Relaxed structures: amorphous SiO2/HfO2 with an oxide layer of 75% Ag and 25% Sm

Each slab has the added oxide between SiO2 below and HfO2 above. Learned potentials melted, quenched and relaxed it. DFT then relaxed only its middle, for up to 12 steps.

A slab (Ag6Hf24O102Si24Sm2), relaxed in r2SCAN:
158
Lattice="10.5 0 0 0 10.5 0 0 0 29" pbc="T T F"
O 3.835 1.949 5.391
O 5.42 7.312 5.39
O 4.566 9.791 5.473
O 4.214 4.76 5.638
O 7.179 9.641 5.551
O 2.009 0.063 5.824
O 2.869 7.014 5.929
O 0.617 8.298 5.881
O 9.753 10.49 5.883
Si 3.579 0.453 6.034
O 0.619 5.64 6.017
Si 5.799 8.831 5.956
Si 4.319 6.324 6.133
O 7.817 1.751 6.24
Si 3.627 3.347 6.237
Si 8.202 0.136 6.363
O 2.006 3.444 6.415
Si 0.658 9.84 6.379
O 9.778 3.491 6.525
Si 1.352 7.005 6.477
Si 0.667 4.243 6.847
Si 8.435 2.931 7.225
O 5.976 8.555 7.549
O 3.978 0.544 7.612
O 4.425 3.103 7.633
O 7.401 4.099 7.748
O 4.625 6.351 7.736
O 0.725 9.852 7.988
O 8.092 10.269 7.958
O 1.272 7.04 8.111
O 0.771 4.534 8.446
Si 4.677 1.736 8.471
O 8.822 2.155 8.592
Si 5.634 7.336 8.562
O 6.238 1.427 8.795
Si 7.788 0.97 9.006
O 6.863 6.361 9.012
Si 1.076 8.517 9.018
Si 7.017 4.747 9.233
Si 0.833 5.817 9.641
O 3.683 1.793 9.739
O 4.946 8.108 9.788
O 2.408 8.956 9.774
O 5.686 4.175 9.948
O 0.11 7.507 9.942
Ag 1.391 2.581 10.147
O 8.214 4.447 10.26
O 2.298 5.982 10.284
O 8.174 0.451 10.444
Si 3.779 8.767 10.7
O 0.048 5.038 10.842
O 9.795 2.492 11.194
Si 3.86 1.357 11.327
Si 9.343 4.068 11.345
O 4.17 10.235 11.261
Si 5.301 3.976 11.559
Si 8.922 1.129 11.739
O 5.054 2.361 11.752
O 3.987 4.897 11.839
Si 2.932 6.124 11.82
O 3.525 7.661 11.839
Ag 9.579 7.423 11.925
O 2.519 1.798 12.052
O 9.835 0.014 12.396
O 6.451 4.399 12.55
O 7.766 1.79 12.586
O 9.066 4.322 12.923
O 1.95 6.055 13.069
Ag 1.149 0.739 13.402
O 8.575 6.821 13.722
Hf 7.217 3.093 13.95
Ag 8.918 9.083 13.979
Ag 2.97 2.868 14.253
Si 9.047 5.399 14.264
O 5.411 2.776 14.53
O 4.6 10.22 14.464
O 10.481 5.269 14.935
Hf 1.65 6.297 15.067
O 7.517 1.49 15.243
O 7.997 4.557 15.246
O 1.971 10.155 15.189
O 3.188 7.819 15.317
Si 3.499 9.422 15.324
O 0.466 8.001 15.392
Hf 5.445 1.112 15.75
O 2.856 4.838 15.76
Ag 5.18 4.881 15.874
O 9.811 10.378 15.873
Si 0.65 9.475 15.96
O 3.796 1.981 16.249
O 3.942 9.732 16.862
Hf 8.41 0.916 16.964
O 6.664 10.393 17.219
O 6.454 2.715 17.424
O 6.702 5.982 17.393
O 9.098 2.729 17.455
O 1.31 6.15 17.46
O 1.193 9.544 17.516
O 1.264 2.784 17.559
Hf 7.754 4.304 17.674
Hf 2.581 4.392 17.785
Sm 2.737 0.999 17.887
Sm 2.948 7.813 17.858
O 3.986 5.803 18.314
O 9.497 0.605 18.695
O 3.752 3.102 18.726
O 9.361 4.725 18.891
O 9.604 7.907 18.857
Hf 0.021 2.664 19.038
O 4.532 0.665 19.135
Hf 5.76 6.424 19.119
O 4.674 8.187 19.054
Hf 5.974 9.745 19.091
Hf 5.531 2.469 19.227
Hf 0.158 6.255 19.164
Hf 0.081 9.544 19.273
O 6.652 4.398 19.519
O 1.409 4.462 19.584
O 1.312 0.997 19.671
O 6.961 0.989 19.712
O 1.568 7.945 19.672
O 7.003 7.991 19.677
O 0.38 2.704 21.293
O 5.626 2.72 21.291
O 0.384 6.207 21.294
O 5.629 6.21 21.292
O 0.377 9.713 21.287
O 5.628 9.708 21.284
O 2.904 2.714 21.491
O 8.154 2.714 21.486
O 2.907 6.211 21.487
O 8.159 6.208 21.481
O 2.904 9.713 21.479
O 8.151 9.709 21.491
Hf 1.789 0.962 21.773
Hf 7.042 0.962 21.773
Hf 1.791 4.462 21.779
Hf 7.038 4.462 21.776
Hf 1.792 7.963 21.771
Hf 7.041 7.957 21.773
Hf 4.375 2.714 22.877
Hf 9.626 2.709 22.875
Hf 4.377 6.213 22.877
Hf 9.625 6.208 22.874
Hf 4.375 9.712 22.867
Hf 9.628 9.709 22.872
O 0.418 0.957 23.247
O 5.668 0.964 23.24
O 0.418 4.458 23.249
O 0.419 7.964 23.241
O 5.669 7.962 23.244
O 3.228 0.961 23.299
O 8.479 0.963 23.3
O 3.228 4.465 23.308
O 5.669 4.465 23.251
O 8.477 4.462 23.303
O 3.228 7.966 23.298
O 8.479 7.955 23.3

A slab (Ag6Hf24O102Si24Sm2), relaxed in r2SCAN:
158
Lattice="10.5 0 0 0 10.5 0 0 0 28" pbc="T T F"
O 3.696 0.195 5.015
O 1.957 2.213 5.053
O 0.95 10.071 5.102
O 6.264 9.827 5.215
O 7.103 7.134 5.388
O 8.821 9.131 5.398
Si 2.177 0.62 5.475
O 6.562 4.452 5.483
O 9.173 5.46 5.479
O 1.336 4.87 5.569
O 0.394 7.495 5.73
O 3.919 3.954 5.827
Si 7.304 8.705 5.843
Si 5.102 0.3 5.871
Si 2.313 3.588 5.919
Si 7.601 5.665 5.925
Si 10.387 9.056 5.886
O 5.554 1.892 5.991
Si 0.138 5.901 6.08
Si 5.445 3.518 6.285
O 2.238 0.575 7.083
O 10.259 9.547 7.428
O 4.855 10.169 7.355
O 2.057 3.175 7.466
O 7.612 5.646 7.548
O 6.982 8.707 7.456
O 0.058 5.784 7.694
O 5.776 3.847 7.875
Si 1.889 1.726 8.151
Si 5.565 8.991 8.221
O 4.657 7.613 8.261
O 0.335 1.472 8.547
Si 6.919 4.729 8.679
O 2.11 7.09 8.827
Si 10.296 10.442 8.757
Si 0.831 6.093 9.092
O 2.967 1.506 9.296
O 8.054 3.839 9.428
Si 3.623 7.026 9.43
O 8.847 0.183 9.484
O 1.369 4.691 9.746
O 5.803 9.552 9.7
O 6.263 5.709 9.756
O 3.787 5.471 9.894
O 0.791 9.76 9.859
O 10.372 6.824 10.187
Si 2.652 4.683 10.767
Si 3.148 1.625 10.881
O 3.765 7.858 10.856
Si 8.644 0.692 11.021
Si 8.458 3.747 11.009
Si 5.7 10.273 11.124
O 4.553 0.903 11.235
O 3.19 3.204 11.205
O 8.904 2.253 11.303
Si 6.72 5.814 11.295
O 8.002 6.786 11.302
Si 0.906 10.116 11.449
O 7.129 0.425 11.479
O 9.642 4.724 11.513
Si 9.57 6.372 11.531
O 1.862 0.949 11.598
O 7.13 4.313 11.806
O 9.814 10.453 11.89
O 2.279 5.432 12.127
O 5.558 6.435 12.179
Si 4.606 7.76 12.262
O 5.471 9.16 12.28
O 1.281 9.045 12.529
O 9.922 6.987 12.958
Ag 1.77 4.055 13.633
Ag 1.738 6.86 13.703
O 4.086 7.629 13.787
Sm 9.779 9.153 14.097
O 8.233 0.248 14.316
O 3.979 0.897 14.345
Ag 2.707 9.675 14.295
Ag 6.201 7.517 14.645
Sm 6.333 0.605 14.995
Ag 3.838 5.537 15.032
Ag 9.888 5.836 14.96
O 1.865 2.646 15.191
O 8.242 7.913 15.234
O 1.161 8.309 15.237
Si 3.401 2.058 15.271
O 4.623 3.159 15.303
O 10.028 4.361 16.843
O 6.325 9.681 16.816
O 3.358 1.657 16.905
O 10.015 9.585 16.897
O 6.683 1.826 16.959
O 3.179 7.001 17.025
O 10.027 1.877 17.112
O 3.069 4.227 17.139
O 6.678 4.337 17.051
O 6.464 7.135 17.146
O 10.063 7.07 17.109
O 3.114 9.522 17.072
Hf 8.341 8.306 17.202
Hf 1.307 8.38 17.21
Hf 1.241 3.159 17.259
Hf 4.936 3.248 17.387
Hf 8.365 3.16 17.458
Hf 4.768 8.368 17.492
Hf 10.027 0.421 18.496
Hf 3.063 0.436 18.568
Hf 6.543 0.478 18.555
Hf 3.042 5.713 18.584
Hf 6.616 5.754 18.592
Hf 10.09 5.753 18.592
O 1.246 4.581 18.749
O 1.278 9.879 18.721
O 8.233 9.855 18.654
O 4.865 4.67 18.827
O 1.453 1.908 18.891
O 8.396 4.577 18.873
O 4.839 9.84 18.911
O 4.871 1.905 18.981
O 8.277 1.88 19.034
O 1.362 7.114 18.984
O 8.314 7.12 18.988
O 4.786 7.141 19.084
O 3.075 0.737 20.687
O 6.58 0.737 20.687
O 10.079 0.737 20.688
O 3.083 5.988 20.687
O 6.585 5.987 20.684
O 10.08 5.986 20.686
O 3.084 3.264 20.887
O 6.586 3.266 20.884
O 10.083 3.265 20.885
O 3.083 8.516 20.881
O 6.582 8.515 20.879
O 10.083 8.514 20.881
Hf 1.332 2.153 21.173
Hf 4.835 2.155 21.172
Hf 8.333 2.152 21.173
Hf 1.333 7.404 21.169
Hf 4.832 7.403 21.167
Hf 8.332 7.403 21.166
Hf 3.084 4.739 22.274
Hf 6.586 4.742 22.271
Hf 10.083 4.739 22.273
Hf 3.081 9.99 22.272
Hf 6.581 9.987 22.271
Hf 10.081 9.989 22.272
O 1.33 0.784 22.646
O 4.83 0.785 22.643
O 8.331 0.786 22.648
O 1.334 6.034 22.642
O 4.835 6.035 22.641
O 8.333 6.038 22.644
O 1.332 3.593 22.701
O 4.837 3.595 22.698
O 8.334 3.596 22.698
O 1.332 8.844 22.694
O 4.833 8.843 22.695
O 8.33 8.844 22.691

A slab (Ag6Hf24O102Si24Sm2), relaxed in r2SCAN:
158
Lattice="10.5 0 0 0 10.5 0 0 0 29" pbc="T T F"
O 8.274 3.358 5.38
O 6.327 1.685 5.461
O 5.627 4.313 5.695
O 10.084 5.055 5.789
O 4.597 10.316 5.821
O 1.891 0.118 5.92
Si 6.782 3.162 5.952
O 0.167 2.249 6.094
Si 9.652 3.538 6.236
O 1.067 7.062 6.242
O 9.786 10.264 6.221
O 9.02 7.674 6.261
O 7.184 9.766 6.323
Si 5.993 0.391 6.389
O 3.303 5.57 6.536
O 3.271 8.268 6.461
Si 3.222 9.884 6.541
Si 0.534 0.724 6.624
Si 10.114 6.482 6.599
Si 8.67 9.215 6.752
Si 4.653 4.762 6.961
Si 2.508 6.942 6.953
O 6.888 3.154 7.58
O 4.352 3.371 7.797
O 9.363 3.619 7.819
O 5.704 0.952 7.913
O 5.41 5.811 7.927
O 3.261 10.345 8.093
O 9.987 6.098 8.191
O 0.81 0.624 8.253
Si 5.638 2.513 8.386
O 8.748 9.251 8.373
O 2.224 7.022 8.546
Si 9.175 4.836 8.858
O 6.569 7.898 8.871
Si 2.168 0.381 9.143
O 7.698 5.417 9.122
Si 6.348 6.304 9.127
Si 7.626 8.979 9.5
O 6.135 2.418 9.927
O 1.763 9.396 9.854
Si 2.055 7.806 9.969
O 6.774 10.267 9.968
O 2.416 1.459 10.274
O 9.874 4.719 10.349
O 5.597 5.803 10.487
Ag 0.988 3.005 10.633
O 0.846 6.986 10.662
O 8.488 8.338 10.67
Si 6.482 1.101 10.838
O 3.374 7.696 10.919
Si 10.45 5.899 11.425
O 5.127 1.029 11.73
Ag 1.139 0.328 11.885
O 7.771 1.139 11.863
O 3.41 4.888 11.88
Si 5.037 5.279 11.933
Si 9.143 8.368 12.151
O 0.846 4.909 12.334
O 9.385 6.725 12.326
Si 3.937 7.848 12.428
O 10.438 9.212 12.478
O 4.857 9.159 12.594
O 5.793 4.14 12.717
O 4.984 6.672 12.806
Si 2.292 4.607 13.025
O 7.938 9.116 13.017
Si 4.925 0.168 13.089
Si 7.889 0.24 13.257
O 2.753 7.925 13.505
O 2.282 3.188 13.741
O 6.359 0.493 13.89
O 3.865 0.769 14.097
O 8.879 0.825 14.358
O 2.394 5.526 14.405
Sm 5.57 2.806 14.483
Ag 1.653 0.816 14.586
Ag 6.078 7.907 14.841
Si 2.491 7.138 14.935
Ag 10.15 9.323 15.079
O 7.558 3.169 15.448
O 1.056 7.599 15.452
Hf 2.11 3.767 15.861
O 3.752 7.174 15.927
O 0.727 2.297 15.973
O 3.997 3.225 15.966
O 7.393 6.439 16.004
O 7.712 9.564 16.065
Ag 4.331 10.071 16.064
Hf 7.819 0.972 16.241
O 5.922 1.424 16.67
Hf 7.717 4.67 16.759
O 1.7 5.237 17.137
O 5.686 8.768 17.271
O 9.555 8.813 17.54
O 9.398 3.75 17.607
O 6.001 4.016 17.609
Hf 7.572 7.987 17.57
Sm 0.648 7.292 17.729
O 2.485 8.659 17.728
Hf 4.465 2.377 17.81
O 8.983 1.029 17.881
Hf 0.252 2.209 17.931
O 2.353 2.944 17.857
Hf 4.288 7.627 18.003
O 8.85 6.232 18.077
O 3.738 0.673 18.383
O 6.209 6.677 18.566
O 3.829 5.834 18.926
O 0.813 0.617 18.956
Hf 2.268 4.619 19.152
Hf 9.541 9.88 19.216
Hf 2.493 9.907 19.277
Hf 9.477 4.852 19.36
Hf 5.752 4.961 19.373
O 0.749 5.882 19.51
O 7.874 8.784 19.52
O 4.255 3.407 19.641
O 0.501 3.348 19.676
O 7.609 4.05 19.74
O 0.639 8.71 19.743
O 4.016 8.602 19.763
O 2.391 4.672 21.396
O 5.892 4.676 21.397
O 9.383 4.676 21.398
O 2.39 9.921 21.391
O 5.891 9.925 21.393
O 9.382 9.925 21.392
O 2.394 2.146 21.587
O 5.895 2.148 21.592
O 9.393 2.149 21.59
O 2.393 7.395 21.589
O 5.893 7.397 21.593
O 9.392 7.398 21.59
Hf 0.644 3.261 21.878
Hf 4.144 3.261 21.878
Hf 7.643 3.266 21.881
Hf 0.644 8.509 21.874
Hf 4.145 8.51 21.875
Hf 7.643 8.515 21.878
Hf 2.394 0.673 22.974
Hf 5.894 0.675 22.978
Hf 9.392 0.676 22.976
Hf 2.393 5.924 22.979
Hf 5.894 5.925 22.982
Hf 9.392 5.926 22.981
O 0.642 4.63 23.349
O 0.641 9.88 23.344
O 4.143 9.879 23.346
O 0.645 1.821 23.403
O 4.143 1.82 23.404
O 7.644 1.823 23.404
O 4.143 4.63 23.352
O 7.641 4.632 23.36
O 0.644 7.072 23.404
O 4.143 7.072 23.406
O 7.644 7.074 23.407
O 7.641 9.881 23.354

A slab (Ag6Hf24O102Si24Sm2), relaxed in r2SCAN:
158
Lattice="10.5 0 0 0 10.5 0 0 0 29" pbc="T T F"
O 10.432 10.447 5.178
O 2.629 0.649 5.279
O 0.204 5.222 5.276
O 7.85 9.579 5.301
O 2.8 4.302 5.396
O 0.784 2.546 5.457
O 5.471 4.987 5.508
O 8.093 5.905 5.467
O 9.876 7.841 5.63
O 6.049 7.687 5.661
O 5.212 10.276 5.675
Si 1.084 0.961 5.76
Si 1.238 4.073 5.857
Si 9.383 9.387 5.871
O 4.524 2.376 5.992
Si 6.55 6.152 5.974
Si 9.622 6.257 5.977
Si 4.026 0.804 6.148
Si 4.257 4.004 6.091
Si 6.425 9.243 6.059
O 1.032 0.646 7.347
O 1.184 4.244 7.469
O 9.28 9.691 7.476
O 4.113 4.438 7.648
O 6.723 6.075 7.569
O 9.85 6.064 7.595
O 3.598 0.367 7.681
O 6.734 9.429 7.661
Si 8.024 10.09 8.425
Si 2.177 0.593 8.47
O 7.815 1.216 8.515
Si 0.467 5.274 8.489
O 4.201 7.291 8.471
O 5.628 2.714 8.795
Si 5.702 6.555 8.813
O 2.051 9.221 8.809
O 1.52 6.572 8.855
Si 4.594 3.945 9.143
Si 2.748 7.699 9.124
Si 6.924 2.105 9.565
O 10.267 4.621 9.746
O 5.44 5.224 9.668
O 2.094 1.344 9.811
O 6.5 7.535 9.803
O 8.474 9.517 9.838
O 7.898 3.319 10.076
Sm 10.492 8.761 10.095
O 3.429 3.705 10.2
O 10.159 2.08 10.307
Si 9.427 3.491 10.56
O 2.822 7.79 10.737
O 6.384 1.218 10.804
Si 0.987 1.469 11.027
Si 6.409 7.727 11.416
O 10.192 7.194 11.505
O 0.543 10.483 11.473
O 6.386 9.287 11.751
O 5.042 7.048 11.944
Si 5.979 0.308 12.087
O 1.641 2.48 12.057
O 9.583 3.856 12.117
O 7.633 7.004 12.167
Si 3.462 7.275 12.155
Hf 3.152 3.88 12.273
O 4.37 0.309 12.397
O 5.089 3.607 12.498
O 2.774 5.865 12.551
Ag 8.988 0.363 12.743
Si 9.154 7.194 12.72
O 3.224 8.48 13.222
O 6.854 0.757 13.381
O 7.492 3.95 13.584
Si 9.04 4.319 13.564
O 9.287 8.549 13.589
O 9.408 5.901 13.733
Si 3.676 10.013 13.686
Si 5.901 3.901 13.851
Ag 0.689 9.518 13.919
O 2.859 3.49 14.22
O 2.37 0.243 14.272
Ag 0.875 1.949 14.317
O 5.494 5.332 14.513
Ag 1.397 5.357 14.703
O 9.778 3.566 14.807
O 4.824 9.98 14.813
O 5.604 2.73 14.965
Hf 6.229 0.762 15.411
Ag 9.562 8.392 15.781
O 8.195 1.35 15.861
Sm 3.647 3.117 16.235
Hf 6.007 6.081 16.254
O 7.638 7.262 16.468
Hf 8.856 3.139 16.641
O 7.585 4.71 16.659
O 6.951 9.862 16.738
O 1.939 4.513 16.777
O 5.058 1.367 17.148
O 4.977 7.723 17.069
O 4.776 4.805 17.209
O 10.23 1.79 17.41
O 0.004 9.69 17.387
Hf 8.639 0.204 17.64
Hf 8.646 6.139 17.921
O 0.263 6.848 17.923
Ag 3.337 8.768 17.933
O 9.796 4.436 17.982
O 7.723 2.21 18.247
Hf 6.469 8.474 18.216
O 8.476 8.556 18.395
Hf 1.231 4.967 18.473
O 6.566 6.324 18.571
Hf 0.853 1.112 18.877
Hf 5.964 1.717 18.878
Hf 10.332 8.472 19.044
O 2.918 6.17 19.11
O 1.867 2.957 19.165
Hf 4.829 5.218 19.153
O 2.119 10.061 19.195
O 6.886 10.341 19.195
O 4.799 3.248 19.389
O 9.69 0.101 19.541
O 9.075 6.672 19.813
O 6.272 8.312 20.607
O 1.114 4.954 20.806
O 6.172 5.169 20.805
O 1.007 8.237 20.833
O 1.104 1.279 20.95
O 3.563 8.368 20.943
O 6.375 1.403 21
O 3.641 4.907 21.002
O 3.58 1.25 21.088
Hf 2.74 3.114 21.23
Hf 2.534 6.569 21.249
Hf 7.567 10.063 21.236
O 8.835 4.607 21.292
Hf 2.452 10.065 21.313
Hf 7.776 6.433 21.419
O 8.811 8.459 21.463
O 8.886 0.975 21.888
Hf 7.687 2.912 22.378
Hf 5.05 8.341 22.357
Hf 10.414 4.793 22.476
Hf 5.17 5.042 22.511
Hf 10.472 8.134 22.514
Hf 5.102 1.155 22.61
Hf 0.147 1.455 22.609
O 4.326 3.119 22.68
O 1.411 3.118 22.756
O 1.22 6.545 22.818
O 3.907 6.659 22.847
O 6.399 6.871 22.794
O 6.345 9.878 22.806
O 9.28 6.485 22.937
O 3.796 10.002 22.919
O 0.819 10.029 22.962
O 9.498 3.065 23.318
O 6.858 4.398 23.298
O 6.628 1.845 23.618

A slab (Ag6Hf24O102Si24Sm2), relaxed in r2SCAN:
158
Lattice="10.5 0 0 0 10.5 0 0 0 29" pbc="T T F"
O 8.019 7.15 5.4
O 6.321 9.27 5.505
O 5.318 6.712 5.652
O 4.869 4.063 5.793
O 8.17 0.663 5.855
O 5.598 1.404 6.027
O 0.346 6.641 6.047
Si 6.573 7.713 5.978
O 3.066 2.214 6.205
Si 6.651 0.181 6.292
O 2.818 5.676 6.298
O 0.367 1.914 6.443
Si 4.449 5.534 6.392
Si 9.285 6.987 6.438
Si 4.62 2.615 6.525
O 8.524 3.012 6.624
Si 9.27 1.555 6.72
O 1.88 10.378 6.77
Si 1.857 1.486 7.002
Si 1.638 6.504 7.049
O 9.398 8.479 7.091
O 8.886 5.684 7.321
O 2.342 7.92 7.369
O 6.735 7.722 7.598
Si 8.494 4.187 7.737
O 6.513 10.289 7.89
O 9.37 0.597 8.043
O 4.791 5.529 7.988
Si 1.972 9.331 8.004
O 4.869 2.918 8.126
Si 9.541 9.507 8.347
O 7.057 4.287 8.437
O 1.124 5.967 8.515
O 2.27 1.735 8.59
Si 6.81 8.898 8.708
O 9.59 3.572 8.765
Si 5.484 4.293 8.782
O 0.569 9.319 8.84
O 3.149 9.835 8.996
O 8.331 9.037 9.351
Si 2.741 0.716 9.752
O 5.764 8.767 9.904
Si 1.548 5.722 10.023
O 3.09 6.109 10.113
O 1.254 4.141 10.239
Si 10.218 3.598 10.336
O 5.164 4.506 10.356
O 1.404 0.311 10.537
O 3.82 1.186 10.872
Si 4.222 5.594 11.133
O 0.673 6.577 11.093
O 10.374 2.228 11.214
O 9.426 4.68 11.3
Si 5.277 8.489 11.421
O 5.042 6.897 11.563
Si 0.682 0.914 11.818
O 3.925 9.319 11.912
Ag 8.488 9.156 12.024
Si 10.265 5.784 12.217
Si 3.629 0.419 12.335
O 3.469 4.95 12.398
O 6.397 8.831 12.513
O 10.133 10.461 12.537
O 2.081 0.929 12.807
O 0.84 4.896 13.109
O 9.416 6.811 13.113
O 4.594 0.661 13.583
Si 2.397 5.11 13.613
Ag 5.408 2.534 14.142
O 2.398 6.579 14.275
Ag 9.79 0.891 14.395
Sm 5.287 8.726 14.521
O 5.206 6.427 14.646
O 2.816 3.968 14.669
O 6.755 4.073 14.744
Hf 9.123 7.957 14.864
O 8.047 9.687 14.918
O 0.538 8.305 15.001
O 3.146 8.932 15.022
Ag 2.088 0.466 15.179
Si 6.392 5.566 15.238
Ag 1.093 3.084 15.301
Si 2.047 7.797 15.303
O 7.791 6.43 15.354
O 9.896 2.192 16.061
Ag 3.769 5.164 16.406
O 6.379 8.362 16.463
Sm 8.051 3.453 16.608
O 2.15 7.265 16.841
O 6.971 1.519 16.948
O 6.19 5.285 16.943
O 8.987 8.223 16.931
Hf 7.526 10.002 16.881
O 1.65 10.473 17.339
O 8.891 5.467 17.56
Hf 7.467 7.001 17.567
O 9.256 0.108 17.836
Hf 0.265 1.475 17.791
O 5.637 10.251 17.91
O 2.123 4.877 17.962
O 9.784 3.009 18.596
Hf 2.105 6.852 18.749
O 5.651 7.058 18.694
Hf 5.984 1.659 18.788
O 1.977 2.041 18.782
O 7.078 3.474 18.793
O 4.538 3.253 18.989
O 7.599 8.667 18.975
Hf 5.699 5.023 19.14
O 3.438 8.453 19.146
O 0.77 8.384 19.177
Hf 2.294 10.178 19.168
Hf 9.277 4.715 19.317
Hf 9.526 9.321 19.324
Hf 2.647 3.747 19.409
Hf 5.442 8.963 19.372
O 0.366 0.39 19.778
O 4.125 0.466 19.782
O 7.291 0.704 19.847
O 0.484 5.726 19.787
O 3.756 5.681 19.805
O 7.532 5.812 19.794
O 2.199 4.501 21.418
O 5.694 4.502 21.421
O 9.204 4.505 21.42
O 2.194 9.752 21.413
O 5.704 9.753 21.414
O 9.199 9.754 21.413
O 2.203 1.78 21.601
O 5.697 1.781 21.607
O 9.2 1.78 21.607
O 2.2 7.026 21.611
O 5.699 7.029 21.609
O 9.197 7.029 21.609
Hf 0.451 0.661 21.893
Hf 3.949 0.663 21.892
Hf 7.449 0.663 21.895
Hf 0.448 5.91 21.903
Hf 3.949 5.91 21.903
Hf 7.448 5.913 21.9
Hf 2.202 3.245 22.999
Hf 5.698 3.245 23.002
Hf 9.202 3.246 23
Hf 2.199 8.496 22.998
Hf 5.7 8.497 22.997
Hf 9.199 8.5 22.998
O 0.453 2.096 23.42
O 3.949 2.093 23.427
O 7.449 2.099 23.423
O 0.454 4.538 23.378
O 3.945 4.536 23.377
O 7.449 4.539 23.371
O 0.447 7.348 23.426
O 3.951 7.346 23.429
O 7.448 7.349 23.427
O 0.448 9.79 23.368
O 3.947 9.787 23.36
O 7.451 9.792 23.369

A slab (Ag6Hf24O102Si24Sm2), relaxed in r2SCAN:
158
Lattice="10.5 0 0 0 10.5 0 0 0 29" pbc="T T F"
O 5.676 0.878 5.229
O 5.989 3.707 5.361
O 4.788 8.552 5.445
O 7.83 5.786 5.636
O 5.156 6.067 5.991
Si 5.198 10.013 6.048
Si 5.959 2.256 6.111
Si 6.423 5.077 6.137
O -0.001 6.681 6.084
O 2.629 6.923 6.123
Si 4.192 7.309 6.351
O 2.158 2.069 6.505
O 1.403 4.589 6.5
Si 8.938 6.659 6.491
O 8.448 8.192 6.484
O 8.978 0.225 6.719
O 7.445 2.252 6.734
O 3.774 10.405 6.717
Si 1.363 6.176 6.824
O 10.113 2.678 7.027
O 6.44 9.789 7.069
O 4.737 2.256 7.211
Si 1.163 3.161 7.187
Si 3.377 1.341 7.301
Si 8.837 1.728 7.332
Si 8.029 9.513 7.277
O 6.666 4.734 7.731
O 4.245 7.67 7.948
O 8.926 6.031 8.002
O 1.363 6.406 8.451
O 6.693 7.176 8.572
O 1.645 3.34 8.743
Si 7.486 5.762 8.685
O 2.813 1.052 8.798
O 8.643 1.626 8.939
O 8.263 9.516 8.887
Ag 2.541 9.195 9.023
Si 5.213 7.354 9.189
Si 2.143 2.211 9.826
Si 8.257 0.325 9.852
O 4.793 5.984 9.909
Si 1.176 6.405 10.101
O 5.153 8.647 10.13
O 7.738 5.329 10.187
O 10.34 5.648 10.476
O 6.838 0.561 10.585
O 1.181 7.975 10.644
O 3.363 2.741 10.681
O 0.993 1.588 10.758
O 9.39 0.096 10.94
O 2.451 5.761 10.892
Si 4.018 5.813 11.337
Si 8.898 5.774 11.292
O 3.127 9.379 11.499
Si 4.594 8.712 11.654
Si 0.058 0.753 11.817
O 8.712 7.209 11.917
Si 1.72 8.716 12.05
Si 6.26 0.656 12.097
O 4.452 4.507 12.145
O 5.318 1.951 12.208
Si 4.001 2.918 12.177
O 4.46 7.171 12.164
O 8.879 4.508 12.298
O 0.86 10.007 12.429
O 5.487 9.749 12.485
O 9.942 1.551 13.061
O 7.417 0.647 13.197
O 2.027 7.827 13.325
O 2.983 2.606 13.35
Si 8.464 4.442 13.867
Si 8.618 1.432 14.036
Ag 0.747 6.287 13.982
Ag 8.63 7.545 14.04
O 8.066 2.923 14.223
O 7.266 5.407 14.266
O 9.864 4.786 14.688
Ag 3.238 0.727 14.798
Ag 3.559 8.172 14.868
Ag 3.92 3.526 15.071
O 8.651 0.621 15.389
Sm 6.556 10.383 15.918
O 4.869 1.129 16.125
O 5.3 8.226 16.072
O 8.553 7.169 16.239
Sm 6.413 5.629 16.336
O 5.271 3.835 16.632
Hf 9.835 5.554 16.572
O 1.021 6.673 16.568
O 8.163 4.342 17.026
O 2.941 3.673 17.847
O 0.089 4.025 17.815
O 2.93 1.143 17.874
O 6.79 1.682 17.919
Hf 4.703 2.36 17.885
O 6.827 9.459 17.923
O 10.167 1.444 17.955
O 3.052 8.865 17.976
O 10.232 9.059 17.977
Hf 5.015 7.985 18.12
Hf 8.543 2.676 18.211
O 4.103 6.272 18.241
Hf 1.346 7.768 18.221
Hf 8.353 7.989 18.159
O 6.719 6.867 18.289
Hf 1.425 2.39 18.38
O 9.632 6.482 18.574
Hf 3.321 4.882 19.408
O 4.87 0.946 19.503
O 1.6 6.208 19.465
Hf 3.121 10.314 19.49
Hf 10.162 10.42 19.528
Hf 6.711 0.141 19.592
Hf 10.407 5.001 19.638
O 8.468 1.086 19.763
O 4.795 3.608 19.765
O 1.408 0.994 19.853
O 8.762 3.75 19.86
O 4.963 8.962 19.909
O 1.492 3.67 20.003
O 1.408 8.981 19.983
O 8.457 8.995 19.959
O 3.225 4.885 21.627
O 6.723 4.888 21.626
O 10.216 4.889 21.627
O 3.224 10.135 21.627
O 6.724 10.138 21.628
O 10.217 10.14 21.629
O 3.229 2.359 21.819
O 6.729 2.361 21.824
O 10.228 2.363 21.824
O 3.23 7.609 21.82
O 6.73 7.612 21.825
O 10.228 7.613 21.824
Hf 1.479 3.475 22.111
Hf 4.979 3.476 22.111
Hf 8.477 3.479 22.114
Hf 1.479 8.725 22.111
Hf 4.98 8.726 22.112
Hf 8.478 8.729 22.116
Hf 3.229 0.89 23.211
Hf 6.729 0.891 23.214
Hf 10.228 0.893 23.213
Hf 3.229 6.139 23.209
Hf 6.729 6.139 23.213
Hf 10.228 6.142 23.212
O 1.481 2.037 23.637
O 4.977 2.038 23.638
O 8.48 2.041 23.64
O 1.476 4.846 23.579
O 4.979 4.845 23.582
O 8.474 4.849 23.586
O 1.481 7.287 23.637
O 4.978 7.287 23.638
O 8.48 7.29 23.64
O 1.476 10.096 23.581
O 4.979 10.096 23.584
O 8.474 10.1 23.588
